Relaxed structures from a DFT study of the reaction Pt(MeCp)Me3 → C9H15Pt* + H* (dissociative adsorption) on Ru(0001), with a quarter layer of O in hcp hollows (2×2)

They can include metastable forms and reference structures, such as a clean host or a free molecule. Learned potentials proposed many of the starting structures, and made any amorphous part.

A slab (C9H16O4PtRu64), relaxed in r2SCAN+rVV10 with the first 32 atoms held:
94
Lattice="10.788 0 0 -5.394 9.3427 0 0 0 27.5" pbc="T T F"
Ru 0 1.557 6
Ru 2.697 1.557 6
Ru 5.394 1.557 6
Ru 8.091 1.557 6
Ru -1.348 3.893 6
Ru 1.349 3.893 6
Ru 4.046 3.893 6
Ru 6.743 3.893 6
Ru -2.697 6.229 6
Ru 0 6.229 6
Ru 2.697 6.229 6
Ru 5.394 6.229 6
Ru -4.045 8.564 6
Ru -1.348 8.564 6
Ru 1.349 8.564 6
Ru 4.046 8.564 6
Ru 1.349 0.779 8.126
Ru 4.045 0.779 8.126
Ru 6.743 0.779 8.126
Ru 9.44 0.779 8.126
Ru 0 3.114 8.126
Ru 2.697 3.114 8.126
Ru 5.394 3.114 8.126
Ru 8.091 3.114 8.126
Ru -1.348 5.45 8.126
Ru 1.349 5.45 8.126
Ru 4.046 5.45 8.126
Ru 6.743 5.45 8.126
Ru -2.697 7.786 8.126
Ru 0 7.786 8.126
Ru 2.697 7.786 8.126
Ru 5.394 7.786 8.126
Ru -0.004 1.559 10.22
Ru 5.389 1.559 10.215
Ru -2.702 6.232 10.218
Ru 2.692 6.231 10.217
Ru 2.694 1.53 10.277
Ru 8.087 1.529 10.277
Ru -1.326 3.912 10.272
Ru 1.323 3.91 10.273
Ru 4.068 3.907 10.276
Ru 6.716 3.905 10.275
Ru -0.003 6.2 10.274
Ru 5.39 6.208 10.284
Ru -4.031 8.577 10.282
Ru -1.373 8.58 10.274
Ru 1.37 8.582 10.275
Ru 4.026 8.578 10.284
Ru 2.694 3.115 12.273
Ru 8.089 3.115 12.272
Ru -0.002 7.787 12.272
Ru 5.39 7.787 12.34
Ru 1.432 0.747 12.364
Ru 3.964 0.732 12.371
Ru 6.818 0.733 12.372
Ru 9.349 0.747 12.366
Ru -0.002 3.22 12.363
Ru 5.391 3.204 12.374
Ru -1.272 5.407 12.371
Ru 1.267 5.407 12.371
Ru 4.113 5.391 12.36
Ru 6.669 5.39 12.357
Ru -2.685 7.874 12.356
Ru 2.681 7.874 12.359
O -0.005 1.585 13.485
O 5.39 1.556 13.509
O -2.705 6.222 13.506
O 2.697 6.225 13.511
H 5.458 6.607 14.574
C 5.437 7.676 14.777
H -3.171 8.15 15.112
H 3.251 8.034 15.18
C -4.204 8.434 15.25
C 4.271 8.375 15.281
H 1.543 2.198 15.637
C 10.088 0.203 15.93
C 0.742 0.256 15.902
H 9.444 0.97 16.335
C 1.58 1.389 16.375
H 2.622 1.09 16.493
H 6.835 5.492 17.141
H 3.75 5.775 17.22
Pt 5.481 7.712 17.168
H 1.217 1.789 17.323
C 6.876 6.35 17.816
H -2.923 6.808 17.763
C 4.061 6.478 17.997
H 3.205 7.077 18.309
H 6.686 6.017 18.835
H 4.448 5.924 18.851
C 5.672 8.538 19.03
H -4.109 8.948 19.119
H 4.932 9.334 19.112
H 5.505 7.8 19.812

A slab (C9H16O4PtRu64), relaxed in r2SCAN+rVV10 with the first 32 atoms held:
94
Lattice="10.788 0 0 -5.394 9.3427 0 0 0 27.5" pbc="T T F"
Ru 0 1.557 6
Ru 2.697 1.557 6
Ru 5.394 1.557 6
Ru 8.091 1.557 6
Ru -1.348 3.893 6
Ru 1.349 3.893 6
Ru 4.046 3.893 6
Ru 6.743 3.893 6
Ru -2.697 6.229 6
Ru 0 6.229 6
Ru 2.697 6.229 6
Ru 5.394 6.229 6
Ru -4.045 8.564 6
Ru -1.348 8.564 6
Ru 1.349 8.564 6
Ru 4.046 8.564 6
Ru 1.349 0.779 8.126
Ru 4.045 0.779 8.126
Ru 6.743 0.779 8.126
Ru 9.44 0.779 8.126
Ru 0 3.114 8.126
Ru 2.697 3.114 8.126
Ru 5.394 3.114 8.126
Ru 8.091 3.114 8.126
Ru -1.348 5.45 8.126
Ru 1.349 5.45 8.126
Ru 4.046 5.45 8.126
Ru 6.743 5.45 8.126
Ru -2.697 7.786 8.126
Ru 0 7.786 8.126
Ru 2.697 7.786 8.126
Ru 5.394 7.786 8.126
Ru -0.006 1.558 10.22
Ru 5.39 1.559 10.215
Ru -2.702 6.233 10.218
Ru 2.693 6.231 10.218
Ru 2.693 1.53 10.276
Ru 8.088 1.528 10.279
Ru -1.327 3.91 10.273
Ru 1.322 3.909 10.271
Ru 4.069 3.91 10.277
Ru 6.715 3.906 10.275
Ru -0.005 6.2 10.272
Ru 5.39 6.208 10.289
Ru -4.03 8.578 10.285
Ru -1.374 8.579 10.273
Ru 1.37 8.582 10.273
Ru 4.027 8.577 10.287
Ru 2.694 3.116 12.271
Ru 8.088 3.115 12.273
Ru -0.002 7.786 12.269
Ru 5.397 7.795 12.344
Ru 1.435 0.746 12.365
Ru 3.966 0.736 12.365
Ru 6.816 0.733 12.37
Ru 9.349 0.744 12.373
Ru -0.003 3.214 12.363
Ru 5.391 3.203 12.374
Ru -1.274 5.405 12.369
Ru 1.261 5.403 12.367
Ru 4.115 5.394 12.366
Ru 6.665 5.39 12.36
Ru -2.687 7.873 12.36
Ru 2.678 7.872 12.354
O 0.004 1.576 13.486
O 5.389 1.556 13.51
O -2.709 6.219 13.504
O 2.687 6.21 13.502
H 5.684 6.765 14.633
C 5.481 7.79 14.94
H 3.232 7.865 14.922
H -2.369 8.881 14.907
C 4.163 8.332 15.198
C -4.36 8.639 15.644
H -2.626 7.385 15.795
C -2.891 8.441 15.769
C 9.696 0.177 15.943
C 0.304 0.358 16.219
H 8.897 0.842 16.228
H -2.513 8.932 16.666
H 0.739 1.181 16.767
H 3.729 5.462 16.944
Pt 4.987 7.716 17.266
H 6.741 5.804 17.39
H 2.6 6.692 17.572
C 3.596 6.26 17.677
C 6.369 6.487 18.158
H -3.595 7.096 18.535
H 3.71 5.855 18.682
H 5.945 5.906 18.976
C 4.564 8.395 19.156
H 3.513 8.682 19.195
H 5.197 9.262 19.346
H 4.76 7.628 19.903

A slab (C9H16O4PtRu64), relaxed in r2SCAN+rVV10 with the first 32 atoms held:
94
Lattice="10.788 0 0 -5.394 9.3427 0 0 0 27.5" pbc="T T F"
Ru 0 1.557 6
Ru 2.697 1.557 6
Ru 5.394 1.557 6
Ru 8.091 1.557 6
Ru -1.348 3.893 6
Ru 1.349 3.893 6
Ru 4.046 3.893 6
Ru 6.743 3.893 6
Ru -2.697 6.229 6
Ru 0 6.229 6
Ru 2.697 6.229 6
Ru 5.394 6.229 6
Ru -4.045 8.564 6
Ru -1.348 8.564 6
Ru 1.349 8.564 6
Ru 4.046 8.564 6
Ru 1.349 0.779 8.126
Ru 4.045 0.779 8.126
Ru 6.743 0.779 8.126
Ru 9.44 0.779 8.126
Ru 0 3.114 8.126
Ru 2.697 3.114 8.126
Ru 5.394 3.114 8.126
Ru 8.091 3.114 8.126
Ru -1.348 5.45 8.126
Ru 1.349 5.45 8.126
Ru 4.046 5.45 8.126
Ru 6.743 5.45 8.126
Ru -2.697 7.786 8.126
Ru 0 7.786 8.126
Ru 2.697 7.786 8.126
Ru 5.394 7.786 8.126
Ru -0.005 1.56 10.217
Ru 5.389 1.56 10.217
Ru -2.702 6.231 10.215
Ru 2.692 6.231 10.22
Ru 2.693 1.537 10.285
Ru 8.088 1.529 10.274
Ru -1.328 3.911 10.275
Ru 1.328 3.906 10.284
Ru 4.06 3.906 10.283
Ru 6.718 3.909 10.275
Ru -0.005 6.201 10.277
Ru 5.391 6.201 10.277
Ru -4.023 8.578 10.276
Ru -1.376 8.577 10.276
Ru 1.37 8.583 10.273
Ru 4.02 8.581 10.273
Ru 2.692 3.116 12.34
Ru 8.088 3.115 12.272
Ru -0.002 7.787 12.272
Ru 5.39 7.786 12.273
Ru 1.415 0.72 12.36
Ru 3.972 0.719 12.359
Ru 6.817 0.737 12.371
Ru 9.357 0.736 12.371
Ru -0.017 3.204 12.358
Ru 5.405 3.202 12.356
Ru -1.274 5.405 12.372
Ru 1.257 5.418 12.366
Ru 4.128 5.419 12.364
Ru 6.66 5.404 12.372
Ru -2.701 7.877 12.374
Ru 2.694 7.891 12.363
O -0.001 1.554 13.509
O 5.385 1.553 13.508
O -2.702 6.228 13.509
O 2.691 6.257 13.485
H 2.738 1.94 14.572
C 2.722 3.01 14.774
H 4.905 3.473 15.11
H 0.539 3.375 15.181
C 3.874 3.761 15.249
C 1.56 3.712 15.281
H 4.224 6.874 15.649
C 1.988 4.881 15.93
C 3.431 4.927 15.901
H 1.349 5.652 16.333
C 4.275 6.055 16.375
H 5.319 5.757 16.47
H 4.252 0.914 17.042
H 1.082 1.063 17.234
Pt 2.77 3.041 17.164
H 3.928 6.442 17.335
C 4.181 1.692 17.806
H 5.141 2.201 17.898
C 1.349 1.806 17.99
H 0.469 2.399 18.243
H 3.917 1.241 18.761
H 1.712 1.298 18.882
C 2.955 3.855 19.033
H 3.925 4.353 19.088
H 2.15 4.579 19.161
H 2.89 3.093 19.807

A slab (C9H16O4PtRu64), relaxed in r2SCAN+rVV10 with the first 32 atoms held:
94
Lattice="10.788 0 0 -5.394 9.3427 0 0 0 27.5" pbc="T T F"
Ru 0 1.557 6
Ru 2.697 1.557 6
Ru 5.394 1.557 6
Ru 8.091 1.557 6
Ru -1.348 3.893 6
Ru 1.348 3.893 6
Ru 4.045 3.893 6
Ru 6.743 3.893 6
Ru -2.697 6.228 6
Ru 0 6.228 6
Ru 2.697 6.228 6
Ru 5.394 6.228 6
Ru -4.045 8.564 6
Ru -1.348 8.564 6
Ru 1.348 8.564 6
Ru 4.045 8.564 6
Ru 1.348 0.779 8.126
Ru 4.045 0.779 8.126
Ru 6.743 0.779 8.126
Ru 9.44 0.779 8.126
Ru 0 3.114 8.126
Ru 2.697 3.114 8.126
Ru 5.394 3.114 8.126
Ru 8.091 3.114 8.126
Ru -1.348 5.45 8.126
Ru 1.348 5.45 8.126
Ru 4.045 5.45 8.126
Ru 6.743 5.45 8.126
Ru -2.697 7.786 8.126
Ru 0 7.786 8.126
Ru 2.697 7.786 8.126
Ru 5.394 7.786 8.126
Ru -0.005 1.559 10.217
Ru 5.389 1.561 10.221
Ru -2.702 6.232 10.214
Ru 2.692 6.231 10.217
Ru 2.695 1.538 10.282
Ru 8.09 1.529 10.273
Ru -1.329 3.912 10.276
Ru 1.327 3.905 10.284
Ru 4.062 3.904 10.283
Ru 6.716 3.909 10.277
Ru -0.006 6.202 10.276
Ru 5.392 6.202 10.275
Ru -4.023 8.578 10.274
Ru -1.375 8.58 10.277
Ru 1.373 8.58 10.273
Ru 4.019 8.58 10.274
Ru 2.692 3.118 12.34
Ru 8.087 3.116 12.273
Ru -0.003 7.789 12.273
Ru 5.391 7.787 12.271
Ru 1.413 0.725 12.354
Ru 3.971 0.723 12.365
Ru 6.829 0.729 12.364
Ru 9.358 0.734 12.371
Ru -0.021 3.208 12.359
Ru 5.407 3.21 12.366
Ru -1.274 5.408 12.374
Ru 1.258 5.421 12.361
Ru 4.125 5.421 12.357
Ru 6.66 5.408 12.372
Ru -2.701 7.881 12.372
Ru 2.695 7.877 12.371
O 5.413 1.548 13.485
O -0.007 1.567 13.507
O -2.701 6.233 13.508
O 2.687 6.23 13.511
H 1.638 3.664 14.568
C 2.571 3.141 14.771
H 1.874 1.023 15.117
H 3.982 4.847 15.171
C 2.642 1.77 15.251
C 3.763 3.795 15.272
H -0.219 9.257 15.674
C 3.873 1.569 15.901
C 4.559 2.839 15.926
H 5.549 3.006 16.325
C 4.423 0.275 16.384
H -1.751 8.86 16.459
Pt 2.579 3.1 17.161
H -0.02 3.156 17.161
H 1.857 5.595 17.206
H 4.909 0.38 17.356
H 0.541 1.546 17.683
C 0.686 2.621 17.798
C 2.264 4.953 17.991
H 3.216 5.359 18.335
H 0.519 2.901 18.837
H 1.564 4.915 18.825
C 3.177 2.506 19.026
H 2.987 1.436 19.12
H 4.245 2.71 19.107
H 2.641 3.044 19.805

A slab (C9H16O4PtRu64), relaxed in r2SCAN+rVV10 with the first 32 atoms held:
94
Lattice="10.788 0 0 -5.394 9.3427 0 0 0 27.5" pbc="T T F"
Ru 0 1.557 6
Ru 2.697 1.557 6
Ru 5.394 1.557 6
Ru 8.091 1.557 6
Ru -1.348 3.893 6
Ru 1.349 3.893 6
Ru 4.046 3.893 6
Ru 6.743 3.893 6
Ru -2.697 6.229 6
Ru 0 6.229 6
Ru 2.697 6.229 6
Ru 5.394 6.229 6
Ru -4.045 8.564 6
Ru -1.348 8.564 6
Ru 1.349 8.564 6
Ru 4.046 8.564 6
Ru 1.349 0.779 8.126
Ru 4.045 0.779 8.126
Ru 6.743 0.779 8.126
Ru 9.44 0.779 8.126
Ru 0 3.114 8.126
Ru 2.697 3.114 8.126
Ru 5.394 3.114 8.126
Ru 8.091 3.114 8.126
Ru -1.348 5.45 8.126
Ru 1.349 5.45 8.126
Ru 4.046 5.45 8.126
Ru 6.743 5.45 8.126
Ru -2.697 7.786 8.126
Ru 0 7.786 8.126
Ru 2.697 7.786 8.126
Ru 5.394 7.786 8.126
Ru -0.006 1.558 10.213
Ru 5.387 1.567 10.226
Ru 4.062 3.905 10.25
Ru -2.71 6.226 10.231
Ru 2.697 6.229 10.225
Ru 2.689 1.53 10.26
Ru 8.084 1.532 10.281
Ru -1.333 3.9 10.265
Ru 1.318 3.906 10.26
Ru 6.723 3.916 10.28
Ru 0.003 6.203 10.261
Ru 5.409 6.217 10.282
Ru -4.027 8.577 10.27
Ru -1.366 8.584 10.257
Ru 1.37 8.58 10.274
Ru 4.035 8.573 10.288
Ru 2.683 3.105 12.253
Ru 8.087 3.115 12.276
Ru 5.369 3.168 12.326
Ru -1.255 5.395 12.341
Ru 4.067 5.404 12.326
Ru -0.012 7.789 12.262
Ru 3.971 0.744 12.363
Ru 6.816 0.736 12.373
Ru 9.345 0.747 12.37
Ru 1.42 0.783 12.384
Ru -0.009 3.202 12.362
Ru 1.251 5.394 12.356
Ru 5.342 7.776 12.399
Ru -2.649 7.873 12.363
Ru 2.674 7.884 12.363
Ru 6.643 5.387 12.483
H -4.081 8.55 13.312
O -0.035 1.591 13.523
O 5.396 1.561 13.52
O -2.584 6.237 13.471
O 2.645 6.215 13.494
H 4.897 4.721 14.585
C 5.026 7.685 14.574
H 3.979 7.433 14.731
C 5.843 5.224 14.787
H 5.236 8.666 15.004
C 5.922 6.656 15.094
H 7.1 3.502 15.532
C 6.912 4.567 15.529
C -3.719 6.838 15.9
C -3.102 5.559 16.143
H -3.327 7.796 16.209
H -2.183 5.399 16.686
H 3.127 6.192 16.91
H 4.268 3.304 17.201
Pt 5.611 5.527 17.188
H 4.022 7.554 17.635
C 3.856 6.476 17.674
C 4.81 3.816 17.999
H 5.614 3.174 18.361
H 3.477 6.198 18.656
H 4.124 4.034 18.817
C 6.209 5.951 19.098
H 6.538 6.99 19.118
H 7.035 5.284 19.343
H 5.396 5.806 19.806

A slab (C9H16O4PtRu64), relaxed in r2SCAN+rVV10 with the first 32 atoms held:
94
Lattice="10.788 0 0 -5.394 9.3427 0 0 0 27.5" pbc="T T F"
Ru 0 1.557 6
Ru 2.697 1.557 6
Ru 5.394 1.557 6
Ru 8.091 1.557 6
Ru -1.348 3.893 6
Ru 1.349 3.893 6
Ru 4.046 3.893 6
Ru 6.743 3.893 6
Ru -2.697 6.229 6
Ru 0 6.229 6
Ru 2.697 6.229 6
Ru 5.394 6.229 6
Ru -4.045 8.564 6
Ru -1.348 8.564 6
Ru 1.349 8.564 6
Ru 4.046 8.564 6
Ru 1.349 0.779 8.126
Ru 4.045 0.779 8.126
Ru 6.743 0.779 8.126
Ru 9.44 0.779 8.126
Ru 0 3.114 8.126
Ru 2.697 3.114 8.126
Ru 5.394 3.114 8.126
Ru 8.091 3.114 8.126
Ru -1.348 5.45 8.126
Ru 1.349 5.45 8.126
Ru 4.046 5.45 8.126
Ru 6.743 5.45 8.126
Ru -2.697 7.786 8.126
Ru 0 7.786 8.126
Ru 2.697 7.786 8.126
Ru 5.394 7.786 8.126
Ru -0.012 1.554 10.23
Ru 5.395 1.553 10.227
Ru -2.704 6.23 10.214
Ru 2.693 6.236 10.225
Ru 1.365 8.578 10.249
Ru 2.702 1.535 10.257
Ru 8.097 1.531 10.279
Ru -1.337 3.908 10.265
Ru 1.326 3.913 10.261
Ru 4.066 3.909 10.275
Ru 6.716 3.905 10.281
Ru -0.007 6.199 10.26
Ru 5.394 6.219 10.288
Ru -4.028 8.579 10.271
Ru -1.377 8.575 10.26
Ru 4.041 8.586 10.283
Ru 6.771 0.736 12.326
Ru 2.691 3.106 12.262
Ru 8.087 3.115 12.275
Ru -0.004 3.229 12.342
Ru -0.018 7.784 12.254
Ru 2.665 7.834 12.327
Ru 3.975 0.735 12.363
Ru 1.443 0.782 12.363
Ru 5.39 3.205 12.373
Ru -1.281 5.405 12.362
Ru 1.248 5.398 12.356
Ru 4.115 5.388 12.362
Ru 6.665 5.388 12.371
Ru -2.661 7.85 12.384
Ru 5.357 7.751 12.399
Ru 9.333 0.727 12.482
H -4.079 8.552 13.312
O 5.392 1.565 13.521
O 0.057 1.659 13.472
O -2.69 6.188 13.523
O 2.655 6.198 13.495
C 5.124 7.517 14.574
H 2.489 8.879 14.581
H 4.383 6.735 14.73
C 8.789 0.109 14.781
H 6.079 7.212 15.003
C 4.677 8.807 15.092
C 8.748 1.361 15.525
H 7.916 2.052 15.529
C 0.008 0.369 15.901
C -0.795 1.541 16.141
H 1.032 0.232 16.215
H -0.479 2.418 16.687
H 2.724 6.647 16.891
Pt 3.531 9.091 17.177
H 0.936 9.203 17.195
H 4.398 6.651 17.506
C 3.406 7.091 17.621
C 1.663 9.299 18.006
H 6.967 0.946 18.456
H 3.034 6.901 18.627
H 1.465 8.538 18.759
H 5.217 8.828 19.142
C 4.238 9.302 19.087
H 9.713 1.029 19.284
H 3.562 8.846 19.807

A slab (C9H16O4PtRu64), relaxed in r2SCAN+rVV10 with the first 32 atoms held:
94
Lattice="10.788 0 0 -5.394 9.3427 0 0 0 27.5" pbc="T T F"
Ru 0 1.557 6
Ru 2.697 1.557 6
Ru 5.394 1.557 6
Ru 8.091 1.557 6
Ru -1.348 3.893 6
Ru 1.349 3.893 6
Ru 4.046 3.893 6
Ru 6.743 3.893 6
Ru -2.697 6.229 6
Ru 0 6.229 6
Ru 2.697 6.229 6
Ru 5.394 6.229 6
Ru -4.045 8.564 6
Ru -1.348 8.564 6
Ru 1.349 8.564 6
Ru 4.046 8.564 6
Ru 1.349 0.779 8.126
Ru 4.045 0.779 8.126
Ru 6.743 0.779 8.126
Ru 9.44 0.779 8.126
Ru 0 3.114 8.126
Ru 2.697 3.114 8.126
Ru 5.394 3.114 8.126
Ru 8.091 3.114 8.126
Ru -1.348 5.45 8.126
Ru 1.349 5.45 8.126
Ru 4.046 5.45 8.126
Ru 6.743 5.45 8.126
Ru -2.697 7.786 8.126
Ru 0 7.786 8.126
Ru 2.697 7.786 8.126
Ru 5.394 7.786 8.126
Ru -0.006 1.558 10.213
Ru 5.387 1.567 10.226
Ru -2.71 6.226 10.231
Ru 2.697 6.229 10.225
Ru 2.689 1.53 10.26
Ru 8.084 1.532 10.282
Ru -1.333 3.901 10.266
Ru 1.318 3.906 10.26
Ru 4.063 3.906 10.25
Ru 6.723 3.916 10.28
Ru 0.003 6.203 10.261
Ru 5.408 6.217 10.283
Ru -4.027 8.577 10.271
Ru -1.366 8.584 10.258
Ru 1.37 8.58 10.274
Ru 4.035 8.573 10.288
Ru 2.684 3.105 12.254
Ru 8.087 3.115 12.276
Ru 5.369 3.169 12.327
Ru -1.255 5.396 12.341
Ru 4.067 5.405 12.326
Ru -0.012 7.79 12.262
Ru 3.971 0.745 12.362
Ru 6.816 0.737 12.373
Ru 9.345 0.747 12.37
Ru 1.419 0.783 12.384
Ru -0.009 3.202 12.362
Ru 1.251 5.394 12.356
Ru 5.342 7.776 12.399
Ru -2.649 7.873 12.363
Ru 2.674 7.884 12.363
Ru 6.643 5.387 12.486
H -4.081 8.552 13.312
O -0.036 1.591 13.523
O 5.395 1.562 13.52
O -2.584 6.238 13.471
O 2.645 6.215 13.495
H 4.909 4.722 14.59
C 5.023 7.688 14.571
H 3.977 7.43 14.729
C 5.852 5.231 14.795
H 5.227 8.67 14.999
C 5.923 6.665 15.095
C 6.921 4.583 15.543
H 7.114 3.519 15.553
C -3.723 6.857 15.907
C -3.099 5.582 16.155
H -3.339 7.818 16.215
H -2.183 5.428 16.705
H 3.087 6.085 16.951
H 4.383 3.252 17.2
Pt 5.607 5.544 17.193
H 3.958 7.542 17.5
C 3.833 6.469 17.652
C 4.823 3.832 18.015
H 5.621 3.251 18.48
H 3.504 6.278 18.672
H 4.055 4.051 18.755
C 6.158 6.05 19.098
H 6.165 7.137 19.174
H 7.158 5.648 19.261
H 5.468 5.631 19.827

A slab (C9H16O4PtRu64), relaxed in r2SCAN+rVV10 with the first 32 atoms held:
94
Lattice="10.788 0 0 -5.394 9.3427 0 0 0 27.5" pbc="T T F"
Ru 0 1.557 6
Ru 2.697 1.557 6
Ru 5.394 1.557 6
Ru 8.091 1.557 6
Ru -1.348 3.893 6
Ru 1.348 3.893 6
Ru 4.045 3.893 6
Ru 6.743 3.893 6
Ru -2.697 6.228 6
Ru 0 6.228 6
Ru 2.697 6.228 6
Ru 5.394 6.228 6
Ru -4.045 8.564 6
Ru -1.348 8.564 6
Ru 1.348 8.564 6
Ru 4.045 8.564 6
Ru 1.348 0.779 8.126
Ru 4.045 0.779 8.126
Ru 6.743 0.779 8.126
Ru 9.44 0.779 8.126
Ru 0 3.114 8.126
Ru 2.697 3.114 8.126
Ru 5.394 3.114 8.126
Ru 8.091 3.114 8.126
Ru -1.348 5.45 8.126
Ru 1.348 5.45 8.126
Ru 4.045 5.45 8.126
Ru 6.743 5.45 8.126
Ru -2.697 7.786 8.126
Ru 0 7.786 8.126
Ru 2.697 7.786 8.126
Ru 5.394 7.786 8.126
Ru -0.005 1.559 10.216
Ru 5.387 1.557 10.235
Ru -2.696 6.239 10.219
Ru 2.695 6.23 10.216
Ru 2.677 1.527 10.284
Ru 8.083 1.53 10.263
Ru -1.332 3.917 10.265
Ru 1.331 3.903 10.276
Ru 4.058 3.906 10.283
Ru 6.717 3.91 10.269
Ru -0.001 6.2 10.269
Ru 5.392 6.198 10.265
Ru -4.034 8.589 10.267
Ru -1.371 8.58 10.263
Ru 1.371 8.579 10.26
Ru 4.02 8.578 10.253
Ru 2.692 3.114 12.331
Ru 8.089 3.116 12.262
Ru -0.023 3.209 12.344
Ru 5.408 3.214 12.35
Ru -0.003 7.789 12.262
Ru 5.372 7.78 12.281
Ru 3.989 0.727 12.388
Ru 6.837 0.724 12.357
Ru 9.355 0.734 12.354
Ru -1.262 5.401 12.367
Ru 1.267 5.417 12.357
Ru 4.135 5.423 12.36
Ru 6.666 5.405 12.369
Ru -2.67 7.823 12.375
Ru 2.702 7.885 12.352
Ru 1.437 0.769 12.515
H -4.151 8.458 13.385
O -0.129 1.619 13.531
O 5.461 1.572 13.492
O -2.672 6.168 13.525
O 2.697 6.254 13.485
C 2.497 1.28 14.412
H 3.455 0.786 14.627
C 2.537 2.712 14.792
H 1.738 0.724 14.965
H 4.732 3.125 15.064
H 0.374 3.206 15.189
C 3.717 3.474 15.173
C 1.408 3.51 15.253
C 1.884 4.706 15.818
C 3.318 4.683 15.779
H 3.974 5.479 16.094
H 1.272 5.518 16.178
Pt 2.619 2.97 17.194
H 1.069 0.887 17.282
H 4.09 0.834 17.381
H 5.029 2.254 17.917
C 1.261 1.671 18.02
C 4.065 1.746 17.984
H 0.332 2.205 18.229
H 1.63 1.214 18.937
H 3.865 1.484 19.021
C 2.631 3.902 19.02
H 1.827 4.639 19.015
H 3.595 4.393 19.147
H 2.47 3.189 19.826
